Relaxed crystal structures

SrCaCo(PO4)2 (P-1), relaxed in r2SCAN+U:
{"group": "P-1", "cell": {"a": 5.607, "b": 6.901, "c": 9.411, "alpha": 109.17, "beta": 101.04, "gamma": 99.08}, "sites": [["Sr", "2i", 0.24, 0.1914, 0.4391], ["Ca", "2i", 0.5066, 0.416, 0.1604], ["Co", "2i", 0.1361, 0.8477, 0.0629], ["P", "2i", 0.1088, 0.5816, 0.2785], ["P", "2i", 0.3354, 0.0374, 0.7993], ["O", "2i", 0.0681, 0.4126, 0.1134], ["O", "2i", 0.1184, 0.454, 0.6579], ["O", "2i", 0.122, 0.9683, 0.87], ["O", "2i", 0.1565, 0.8001, 0.2661], ["O", "2i", 0.2344, 0.9959, 0.6279], ["O", "2i", 0.3459, 0.554, 0.3778], ["O", "2i", 0.4592, 0.0884, 0.1807], ["O", "2i", 0.4687, 0.2719, 0.8986]]}

RaSr3Ca4Co4(PO4)8 (P1), relaxed in r2SCAN+U:
{"group": "P1", "cell": {"a": 8.228, "b": 9.56, "c": 9.79, "alpha": 62.9, "beta": 97.46, "gamma": 102.09}, "sites": [["Ra", "1a", 1.0061, 0.2455, 0.5591], ["Sr", "1a", 0.4995, 0.7491, 0.56], ["Sr", "1a", 0.5091, 0.256, 0.4403], ["Sr", "1a", 0.0054, 0.7568, 0.4403], ["Ca", "1a", 0.3842, 0.1242, 0.8433], ["Ca", "1a", 0.8849, 0.632, 0.8381], ["Ca", "1a", 0.1303, 0.3854, 0.1507], ["Ca", "1a", 0.6151, 0.87, 0.158], ["Co", "1a", 0.4629, 0.6758, 0.9371], ["Co", "1a", 0.9564, 0.1709, 0.9382], ["Co", "1a", 0.0443, 0.8211, 0.0663], ["Co", "1a", 0.5397, 0.3253, 0.0636], ["P", "1a", 0.2095, 0.9012, 0.7227], ["P", "1a", 0.7035, 0.4058, 0.727], ["P", "1a", 0.3027, 0.6025, 0.277], ["P", "1a", 0.7951, 0.099, 0.2652], ["P", "1a", 0.7851, 0.5529, 0.1944], ["P", "1a", 0.2857, 0.046, 0.2007], ["P", "1a", 0.7078, 0.948, 0.8005], ["P", "1a", 0.2141, 0.4505, 0.8041], ["O", "1a", 0.1783, 0.8884, 0.8819], ["O", "1a", 0.682, 0.3949, 0.887], ["O", "1a", 0.3276, 0.6398, 0.1087], ["O", "1a", 0.8023, 0.1101, 0.1026], ["O", "1a", 0.9642, 0.1669, 0.3148], ["O", "1a", 0.4586, 0.668, 0.3462], ["O", "1a", 0.5409, 0.342, 0.6635], ["O", "1a", 0.0455, 0.8478, 0.6524], ["O", "1a", 0.1085, 0.0065, 0.1333], ["O", "1a", 0.6102, 0.517, 0.1227], ["O", "1a", 0.3881, 0.4861, 0.8769], ["O", "1a", 0.883, 0.9862, 0.8695], ["O", "1a", 0.3382, 0.7986, 0.7406], ["O", "1a", 0.8383, 0.309, 0.7445], ["O", "1a", 0.1522, 0.6765, 0.2739], ["O", "1a", 0.6602, 0.1914, 0.2604], ["O", "1a", 0.3007, 0.9331, 0.3705], ["O", "1a", 0.7919, 0.4403, 0.3642], ["O", "1a", 0.2022, 0.5583, 0.6327], ["O", "1a", 0.6863, 0.0608, 0.6317], ["O", "1a", 0.2809, 0.0793, 0.6274], ["O", "1a", 0.7635, 0.5859, 0.6255], ["O", "1a", 0.2635, 0.4184, 0.3633], ["O", "1a", 0.7435, 0.9187, 0.3705], ["O", "1a", 0.1834, 0.2716, 0.8334], ["O", "1a", 0.6818, 0.7739, 0.8174], ["O", "1a", 0.3177, 0.2223, 0.1787], ["O", "1a", 0.8189, 0.7285, 0.174], ["O", "1a", 0.921, 0.5482, 0.1006], ["O", "1a", 0.4168, 0.0408, 0.1033], ["O", "1a", 0.5736, 0.9456, 0.8997], ["O", "1a", 0.0802, 0.4614, 0.8952]]}

Sr4Ca3Co4Ge(PO4)8 (P1), relaxed in r2SCAN+U:
{"group": "P1", "cell": {"a": 8.149, "b": 9.487, "c": 9.753, "alpha": 62.79, "beta": 98.11, "gamma": 103.44}, "sites": [["Sr", "1a", 0.9961, 0.2439, 0.5609], ["Sr", "1a", 0.5068, 0.7522, 0.5615], ["Sr", "1a", 0.5055, 0.242, 0.444], ["Sr", "1a", -0.0012, 0.7413, 0.4388], ["Ge", "1a", 0.3768, 0.1394, 0.8276], ["Ca", "1a", 0.8991, 0.6235, 0.8449], ["Ca", "1a", 0.1286, 0.3716, 0.1605], ["Ca", "1a", 0.6218, 0.8703, 0.1599], ["Co", "1a", 0.4727, 0.673, 0.942], ["Co", "1a", 0.966, 0.1681, 0.9404], ["Co", "1a", 0.056, 0.818, 0.07], ["Co", "1a", 0.5488, 0.3105, 0.0731], ["P", "1a", 0.2018, 0.8833, 0.731], ["P", "1a", 0.7032, 0.391, 0.7338], ["P", "1a", 0.3073, 0.5904, 0.2882], ["P", "1a", 0.8078, 0.0934, 0.2839], ["P", "1a", 0.7911, 0.5415, 0.2037], ["P", "1a", 0.2936, 0.0397, 0.2143], ["P", "1a", 0.7244, 0.9411, 0.8009], ["P", "1a", 0.2211, 0.4472, 0.798], ["O", "1a", 0.1434, 0.812, 0.8964], ["O", "1a", 0.688, 0.3759, 0.8953], ["O", "1a", 0.3353, 0.6158, 0.1236], ["O", "1a", 0.8307, 0.1184, 0.1181], ["O", "1a", 0.973, 0.1588, 0.3489], ["O", "1a", 0.47, 0.6555, 0.356], ["O", "1a", 0.5284, 0.3211, 0.6741], ["O", "1a", 0.0507, 0.8403, 0.6375], ["O", "1a", 0.1197, 0.005, 0.1321], ["O", "1a", 0.6127, 0.5029, 0.1329], ["O", "1a", 0.3966, 0.4851, 0.8708], ["O", "1a", 0.9051, 0.9896, 0.8627], ["O", "1a", 0.3544, 0.8137, 0.735], ["O", "1a", 0.8357, 0.2976, 0.7397], ["O", "1a", 0.1645, 0.6775, 0.2756], ["O", "1a", 0.6695, 0.1828, 0.277], ["O", "1a", 0.2919, 0.932, 0.3872], ["O", "1a", 0.8005, 0.4333, 0.3769], ["O", "1a", 0.2024, 0.5647, 0.6302], ["O", "1a", 0.6995, 0.0559, 0.6313], ["O", "1a", 0.2573, 0.0747, 0.6635], ["O", "1a", 0.7553, 0.5722, 0.6294], ["O", "1a", 0.2508, 0.4055, 0.3827], ["O", "1a", 0.7514, 0.9092, 0.3781], ["O", "1a", 0.1909, 0.2716, 0.807], ["O", "1a", 0.6968, 0.7656, 0.816], ["O", "1a", 0.3256, 0.2206, 0.1867], ["O", "1a", 0.8263, 0.7215, 0.1771], ["O", "1a", 0.9231, 0.5292, 0.1125], ["O", "1a", 0.4368, 0.0282, 0.1369], ["O", "1a", 0.5931, 0.928, 0.9076], ["O", "1a", 0.0831, 0.4333, 0.9007]]}

Sr4Ca3HgCo4(PO4)8 (P1), relaxed in r2SCAN+U:
{"group": "P1", "cell": {"a": 8.185, "b": 9.578, "c": 9.677, "alpha": 62.53, "beta": 97.78, "gamma": 102.55}, "sites": [["Sr", "1a", 0.9961, 0.2439, 0.5609], ["Sr", "1a", 0.4974, 0.7395, 0.5593], ["Sr", "1a", 0.5022, 0.2499, 0.4421], ["Sr", "1a", 0.0018, 0.7471, 0.4305], ["Hg", "1a", 0.3917, 0.1319, 0.84], ["Ca", "1a", 0.8966, 0.637, 0.8333], ["Ca", "1a", 0.1173, 0.3718, 0.1558], ["Ca", "1a", 0.6199, 0.8676, 0.1602], ["Co", "1a", 0.4614, 0.676, 0.9329], ["Co", "1a", 0.9563, 0.1702, 0.9359], ["Co", "1a", 0.0403, 0.8177, 0.0606], ["Co", "1a", 0.5413, 0.3275, 0.0576], ["P", "1a", 0.1991, 0.8915, 0.7174], ["P", "1a", 0.7085, 0.4055, 0.7224], ["P", "1a", 0.2967, 0.5907, 0.2776], ["P", "1a", 0.7907, 0.0958, 0.2758], ["P", "1a", 0.7841, 0.5427, 0.1996], ["P", "1a", 0.2829, 0.0431, 0.1937], ["P", "1a", 0.7134, 0.946, 0.7966], ["P", "1a", 0.2126, 0.4506, 0.7957], ["O", "1a", 0.1424, 0.8271, 0.8847], ["O", "1a", 0.6898, 0.3925, 0.885], ["O", "1a", 0.3204, 0.6105, 0.113], ["O", "1a", 0.8142, 0.1144, 0.1107], ["O", "1a", 0.9529, 0.1632, 0.3392], ["O", "1a", 0.4592, 0.6551, 0.3432], ["O", "1a", 0.5405, 0.347, 0.6549], ["O", "1a", 0.0485, 0.8446, 0.6266], ["O", "1a", 0.1047, 0.0026, 0.1268], ["O", "1a", 0.6062, 0.5083, 0.1287], ["O", "1a", 0.3908, 0.4892, 0.8639], ["O", "1a", 0.8905, 0.9868, 0.8655], ["O", "1a", 0.349, 0.8156, 0.7252], ["O", "1a", 0.8392, 0.3066, 0.7354], ["O", "1a", 0.1562, 0.6802, 0.2644], ["O", "1a", 0.6488, 0.1845, 0.262], ["O", "1a", 0.3033, 0.9318, 0.3652], ["O", "1a", 0.7962, 0.4294, 0.3723], ["O", "1a", 0.198, 0.5617, 0.6228], ["O", "1a", 0.6947, 0.0659, 0.6273], ["O", "1a", 0.2519, 0.0775, 0.6428], ["O", "1a", 0.7672, 0.5852, 0.619], ["O", "1a", 0.2413, 0.4081, 0.3762], ["O", "1a", 0.7366, 0.9138, 0.3747], ["O", "1a", 0.1763, 0.273, 0.8201], ["O", "1a", 0.6866, 0.7734, 0.8108], ["O", "1a", 0.3135, 0.2202, 0.167], ["O", "1a", 0.8174, 0.7192, 0.1779], ["O", "1a", 0.9158, 0.5369, 0.103], ["O", "1a", 0.4147, 0.0325, 0.097], ["O", "1a", 0.5789, 0.934, 0.9027], ["O", "1a", 0.0812, 0.4566, 0.8928]]}

Sr3Ca4Co4Ge(PO4)8 (P1), relaxed in r2SCAN+U:
{"group": "P1", "cell": {"a": 8.229, "b": 9.632, "c": 9.643, "alpha": 61.73, "beta": 97.22, "gamma": 102.05}, "sites": [["Ge", "1a", 0.9352, 0.2453, 0.5338], ["Sr", "1a", 0.4934, 0.734, 0.5571], ["Sr", "1a", 0.4897, 0.259, 0.4384], ["Sr", "1a", 0.0097, 0.7393, 0.4431], ["Ca", "1a", 0.3558, 0.1253, 0.8292], ["Ca", "1a", 0.8832, 0.6311, 0.8372], ["Ca", "1a", 0.1137, 0.3681, 0.1663], ["Ca", "1a", 0.6325, 0.8889, 0.1514], ["Co", "1a", 0.4617, 0.6786, 0.9324], ["Co", "1a", 0.9643, 0.1791, 0.9366], ["Co", "1a", 0.04, 0.8173, 0.0655], ["Co", "1a", 0.5289, 0.322, 0.0629], ["P", "1a", 0.2048, 0.899, 0.7122], ["P", "1a", 0.7012, 0.4031, 0.728], ["P", "1a", 0.3006, 0.5991, 0.2685], ["P", "1a", 0.7889, 0.1031, 0.2885], ["P", "1a", 0.7832, 0.5406, 0.2072], ["P", "1a", 0.2855, 0.0425, 0.1996], ["P", "1a", 0.7178, 0.9583, 0.8038], ["P", "1a", 0.2174, 0.4552, 0.8063], ["O", "1a", 0.1668, 0.8803, 0.8753], ["O", "1a", 0.6831, 0.3922, 0.8914], ["O", "1a", 0.3117, 0.6231, 0.0991], ["O", "1a", 0.8456, 0.1439, 0.1252], ["O", "1a", 0.936, 0.1719, 0.3695], ["O", "1a", 0.4628, 0.6732, 0.323], ["O", "1a", 0.5379, 0.3405, 0.6653], ["O", "1a", 0.0462, 0.8358, 0.6445], ["O", "1a", 0.1102, 0.0012, 0.1316], ["O", "1a", 0.6071, 0.5065, 0.1405], ["O", "1a", 0.3942, 0.4914, 0.8763], ["O", "1a", 0.8796, 0.9811, 0.8971], ["O", "1a", 0.344, 0.8054, 0.7322], ["O", "1a", 0.837, 0.3088, 0.7434], ["O", "1a", 0.1558, 0.6791, 0.266], ["O", "1a", 0.6403, 0.1829, 0.2715], ["O", "1a", 0.3034, 0.9222, 0.371], ["O", "1a", 0.7959, 0.4144, 0.3832], ["O", "1a", 0.2085, 0.5654, 0.631], ["O", "1a", 0.7251, 0.0836, 0.627], ["O", "1a", 0.2699, 0.0777, 0.6138], ["O", "1a", 0.7587, 0.5847, 0.6216], ["O", "1a", 0.2587, 0.4168, 0.3689], ["O", "1a", 0.7423, 0.9199, 0.3776], ["O", "1a", 0.1889, 0.2774, 0.8419], ["O", "1a", 0.6881, 0.7879, 0.8159], ["O", "1a", 0.3064, 0.2148, 0.1842], ["O", "1a", 0.8164, 0.7099, 0.1976], ["O", "1a", 0.9155, 0.5404, 0.1076], ["O", "1a", 0.4214, 0.0526, 0.0946], ["O", "1a", 0.5721, 0.9649, 0.8855], ["O", "1a", 0.0836, 0.4665, 0.8982]]}

Sr4Ca3Co4Sn(PO4)8 (P1), relaxed in r2SCAN+U:
{"group": "P1", "cell": {"a": 8.186, "b": 9.561, "c": 9.748, "alpha": 62.7, "beta": 98.03, "gamma": 103.14}, "sites": [["Sr", "1a", 0.9961, 0.2439, 0.5609], ["Sr", "1a", 0.5046, 0.7519, 0.5623], ["Sr", "1a", 0.5061, 0.2444, 0.4433], ["Sr", "1a", 0.0023, 0.7445, 0.4394], ["Sn", "1a", 0.3855, 0.1335, 0.8421], ["Ca", "1a", 0.898, 0.628, 0.8453], ["Ca", "1a", 0.1314, 0.3731, 0.1609], ["Ca", "1a", 0.6258, 0.8643, 0.167], ["Co", "1a", 0.4708, 0.6746, 0.9417], ["Co", "1a", 0.9627, 0.1716, 0.9389], ["Co", "1a", 0.056, 0.8192, 0.0715], ["Co", "1a", 0.5503, 0.3189, 0.069], ["P", "1a", 0.2005, 0.8848, 0.7281], ["P", "1a", 0.7094, 0.4006, 0.7273], ["P", "1a", 0.3068, 0.5907, 0.2889], ["P", "1a", 0.8053, 0.0957, 0.2807], ["P", "1a", 0.7928, 0.5416, 0.2044], ["P", "1a", 0.2937, 0.0377, 0.2175], ["P", "1a", 0.7231, 0.9436, 0.8026], ["P", "1a", 0.2179, 0.4533, 0.7995], ["O", "1a", 0.145, 0.8208, 0.8944], ["O", "1a", 0.688, 0.3819, 0.8903], ["O", "1a", 0.335, 0.616, 0.1241], ["O", "1a", 0.8262, 0.115, 0.1163], ["O", "1a", 0.9699, 0.1619, 0.344], ["O", "1a", 0.4686, 0.6532, 0.358], ["O", "1a", 0.5412, 0.3353, 0.6617], ["O", "1a", 0.0489, 0.8356, 0.64], ["O", "1a", 0.1205, 0.004, 0.1354], ["O", "1a", 0.6151, 0.5067, 0.1317], ["O", "1a", 0.3946, 0.4868, 0.8727], ["O", "1a", 0.9021, 0.9907, 0.8656], ["O", "1a", 0.3531, 0.8131, 0.7368], ["O", "1a", 0.843, 0.3065, 0.7378], ["O", "1a", 0.1654, 0.6786, 0.2762], ["O", "1a", 0.6681, 0.187, 0.2709], ["O", "1a", 0.2908, 0.9361, 0.3916], ["O", "1a", 0.8005, 0.4314, 0.3771], ["O", "1a", 0.2048, 0.5692, 0.6303], ["O", "1a", 0.6982, 0.0602, 0.6338], ["O", "1a", 0.2534, 0.0729, 0.6535], ["O", "1a", 0.7641, 0.5812, 0.6276], ["O", "1a", 0.2496, 0.4071, 0.3826], ["O", "1a", 0.7494, 0.9135, 0.3788], ["O", "1a", 0.1812, 0.2782, 0.8128], ["O", "1a", 0.6951, 0.7703, 0.8166], ["O", "1a", 0.3281, 0.2197, 0.1822], ["O", "1a", 0.8283, 0.7196, 0.1799], ["O", "1a", 0.9246, 0.5302, 0.113], ["O", "1a", 0.4339, 0.0136, 0.1468], ["O", "1a", 0.592, 0.9301, 0.9104], ["O", "1a", 0.0842, 0.4488, 0.9002]]}

Sr3Ca4PbCo4(PO4)8 (P1), relaxed in r2SCAN+U:
{"group": "P1", "cell": {"a": 8.186, "b": 9.598, "c": 9.692, "alpha": 62.39, "beta": 97.34, "gamma": 101.93}, "sites": [["Pb", "1a", 0.985, 0.2474, 0.5495], ["Sr", "1a", 0.4961, 0.7417, 0.5604], ["Sr", "1a", 0.5017, 0.256, 0.4399], ["Sr", "1a", 0.0064, 0.7525, 0.4406], ["Ca", "1a", 0.3738, 0.125, 0.837], ["Ca", "1a", 0.8822, 0.6285, 0.8381], ["Ca", "1a", 0.1219, 0.3765, 0.158], ["Ca", "1a", 0.6214, 0.8771, 0.158], ["Co", "1a", 0.4611, 0.6767, 0.9363], ["Co", "1a", 0.9612, 0.1746, 0.9367], ["Co", "1a", 0.0402, 0.8224, 0.0638], ["Co", "1a", 0.5374, 0.3243, 0.0629], ["P", "1a", 0.2063, 0.9016, 0.7188], ["P", "1a", 0.7046, 0.4036, 0.7239], ["P", "1a", 0.2966, 0.5983, 0.2762], ["P", "1a", 0.7929, 0.0982, 0.2775], ["P", "1a", 0.786, 0.5476, 0.2008], ["P", "1a", 0.2866, 0.0462, 0.2006], ["P", "1a", 0.7132, 0.9514, 0.8021], ["P", "1a", 0.2155, 0.453, 0.8028], ["O", "1a", 0.1785, 0.8847, 0.8821], ["O", "1a", 0.684, 0.3889, 0.8875], ["O", "1a", 0.3165, 0.621, 0.1095], ["O", "1a", 0.8175, 0.1185, 0.1128], ["O", "1a", 0.9561, 0.1648, 0.3402], ["O", "1a", 0.4587, 0.6638, 0.3389], ["O", "1a", 0.5416, 0.3394, 0.661], ["O", "1a", 0.0438, 0.84, 0.6531], ["O", "1a", 0.1096, 0.0073, 0.1324], ["O", "1a", 0.6093, 0.5107, 0.1324], ["O", "1a", 0.3918, 0.4897, 0.874], ["O", "1a", 0.8856, 0.9841, 0.8797], ["O", "1a", 0.3436, 0.8067, 0.7348], ["O", "1a", 0.8432, 0.3107, 0.7381], ["O", "1a", 0.1538, 0.6841, 0.2678], ["O", "1a", 0.6531, 0.1881, 0.2664], ["O", "1a", 0.303, 0.9301, 0.3717], ["O", "1a", 0.7994, 0.4302, 0.3734], ["O", "1a", 0.2038, 0.5645, 0.6299], ["O", "1a", 0.7031, 0.0692, 0.6299], ["O", "1a", 0.2687, 0.0813, 0.6197], ["O", "1a", 0.7608, 0.5847, 0.6221], ["O", "1a", 0.2467, 0.4154, 0.3732], ["O", "1a", 0.7406, 0.9167, 0.3771], ["O", "1a", 0.1868, 0.2757, 0.8322], ["O", "1a", 0.6846, 0.7779, 0.8194], ["O", "1a", 0.3146, 0.2208, 0.1812], ["O", "1a", 0.8165, 0.7208, 0.1839], ["O", "1a", 0.92, 0.5461, 0.1025], ["O", "1a", 0.4203, 0.0471, 0.0999], ["O", "1a", 0.5746, 0.9524, 0.8966], ["O", "1a", 0.081, 0.4609, 0.8967]]}

Sr4Ca3CdCo4(PO4)8 (P1), relaxed in r2SCAN+U:
{"group": "P1", "cell": {"a": 8.17, "b": 9.537, "c": 9.645, "alpha": 62.68, "beta": 97.31, "gamma": 101.82}, "sites": [["Sr", "1a", 0.9961, 0.2439, 0.5609], ["Sr", "1a", 0.4944, 0.7415, 0.5588], ["Sr", "1a", 0.5034, 0.2588, 0.439], ["Sr", "1a", 0.0024, 0.7564, 0.4361], ["Cd", "1a", 0.381, 0.127, 0.8367], ["Ca", "1a", 0.8834, 0.6293, 0.8367], ["Ca", "1a", 0.1148, 0.3731, 0.1587], ["Ca", "1a", 0.6161, 0.8758, 0.1572], ["Co", "1a", 0.459, 0.6762, 0.9345], ["Co", "1a", 0.959, 0.1742, 0.9367], ["Co", "1a", 0.0375, 0.8245, 0.0607], ["Co", "1a", 0.538, 0.3256, 0.0607], ["P", "1a", 0.2059, 0.9044, 0.7188], ["P", "1a", 0.7048, 0.4028, 0.7244], ["P", "1a", 0.2922, 0.5963, 0.2754], ["P", "1a", 0.7909, 0.0967, 0.2778], ["P", "1a", 0.7851, 0.5496, 0.1995], ["P", "1a", 0.2844, 0.0496, 0.1957], ["P", "1a", 0.7106, 0.9516, 0.7963], ["P", "1a", 0.2128, 0.4498, 0.7969], ["O", "1a", 0.1814, 0.8836, 0.8847], ["O", "1a", 0.6886, 0.3903, 0.8882], ["O", "1a", 0.3124, 0.6134, 0.1101], ["O", "1a", 0.8136, 0.1155, 0.1122], ["O", "1a", 0.954, 0.1605, 0.3418], ["O", "1a", 0.4566, 0.6594, 0.3385], ["O", "1a", 0.5377, 0.3398, 0.6633], ["O", "1a", 0.043, 0.8422, 0.6529], ["O", "1a", 0.1066, 0.0118, 0.1279], ["O", "1a", 0.6082, 0.513, 0.1291], ["O", "1a", 0.3895, 0.488, 0.8663], ["O", "1a", 0.8868, 0.9871, 0.8684], ["O", "1a", 0.3446, 0.8124, 0.7303], ["O", "1a", 0.8405, 0.308, 0.7352], ["O", "1a", 0.154, 0.6892, 0.2636], ["O", "1a", 0.6509, 0.1882, 0.2651], ["O", "1a", 0.3025, 0.9333, 0.3667], ["O", "1a", 0.8003, 0.4339, 0.3712], ["O", "1a", 0.1967, 0.5643, 0.6249], ["O", "1a", 0.6967, 0.0685, 0.6251], ["O", "1a", 0.2603, 0.087, 0.6201], ["O", "1a", 0.76, 0.5838, 0.6204], ["O", "1a", 0.2369, 0.4145, 0.3757], ["O", "1a", 0.7362, 0.9146, 0.3767], ["O", "1a", 0.1818, 0.273, 0.8179], ["O", "1a", 0.6815, 0.7763, 0.8153], ["O", "1a", 0.3139, 0.2248, 0.1764], ["O", "1a", 0.8151, 0.7252, 0.1797], ["O", "1a", 0.9192, 0.5485, 0.0996], ["O", "1a", 0.4177, 0.049, 0.094], ["O", "1a", 0.575, 0.9505, 0.8965], ["O", "1a", 0.0785, 0.4514, 0.896]]}

BaSr3Ca4Co4(PO4)8 (P1), relaxed in r2SCAN+U:
{"group": "P1", "cell": {"a": 8.213, "b": 9.556, "c": 9.746, "alpha": 62.78, "beta": 97.44, "gamma": 102}, "sites": [["Ba", "1a", 1.0028, 0.2434, 0.5615], ["Sr", "1a", 0.4978, 0.7468, 0.5602], ["Sr", "1a", 0.5078, 0.2575, 0.4396], ["Sr", "1a", 0.0051, 0.7571, 0.4397], ["Ca", "1a", 0.3838, 0.1253, 0.8418], ["Ca", "1a", 0.8843, 0.6307, 0.8383], ["Ca", "1a", 0.126, 0.3816, 0.1543], ["Ca", "1a", 0.6164, 0.8716, 0.159], ["Co", "1a", 0.4621, 0.6756, 0.9371], ["Co", "1a", 0.9581, 0.1727, 0.9382], ["Co", "1a", 0.0424, 0.8231, 0.0647], ["Co", "1a", 0.5396, 0.3256, 0.0632], ["P", "1a", 0.2086, 0.9025, 0.7221], ["P", "1a", 0.7047, 0.4055, 0.7253], ["P", "1a", 0.2993, 0.6008, 0.2771], ["P", "1a", 0.7944, 0.0984, 0.2697], ["P", "1a", 0.7859, 0.5517, 0.1967], ["P", "1a", 0.2861, 0.0474, 0.2006], ["P", "1a", 0.7092, 0.949, 0.8003], ["P", "1a", 0.2137, 0.4509, 0.8022], ["O", "1a", 0.1803, 0.8884, 0.8831], ["O", "1a", 0.6831, 0.3925, 0.8869], ["O", "1a", 0.3224, 0.6304, 0.1098], ["O", "1a", 0.8063, 0.1116, 0.1061], ["O", "1a", 0.9618, 0.1643, 0.3242], ["O", "1a", 0.458, 0.6656, 0.3442], ["O", "1a", 0.5418, 0.342, 0.6615], ["O", "1a", 0.0445, 0.8464, 0.6538], ["O", "1a", 0.1089, 0.0092, 0.1321], ["O", "1a", 0.6102, 0.5156, 0.1257], ["O", "1a", 0.3889, 0.487, 0.8737], ["O", "1a", 0.8849, 0.9867, 0.8699], ["O", "1a", 0.34, 0.8025, 0.7385], ["O", "1a", 0.8405, 0.3096, 0.7415], ["O", "1a", 0.1531, 0.6819, 0.2705], ["O", "1a", 0.6584, 0.191, 0.2622], ["O", "1a", 0.3009, 0.9333, 0.371], ["O", "1a", 0.7958, 0.438, 0.3671], ["O", "1a", 0.2003, 0.5612, 0.6305], ["O", "1a", 0.6897, 0.0631, 0.6306], ["O", "1a", 0.2754, 0.0818, 0.6252], ["O", "1a", 0.7634, 0.5861, 0.6243], ["O", "1a", 0.2543, 0.4172, 0.3687], ["O", "1a", 0.7411, 0.9175, 0.3731], ["O", "1a", 0.1835, 0.2729, 0.8286], ["O", "1a", 0.6822, 0.7746, 0.818], ["O", "1a", 0.3175, 0.2234, 0.1792], ["O", "1a", 0.8183, 0.7273, 0.1763], ["O", "1a", 0.9207, 0.5482, 0.1007], ["O", "1a", 0.418, 0.0434, 0.1026], ["O", "1a", 0.575, 0.9474, 0.8997], ["O", "1a", 0.0801, 0.4585, 0.8963]]}
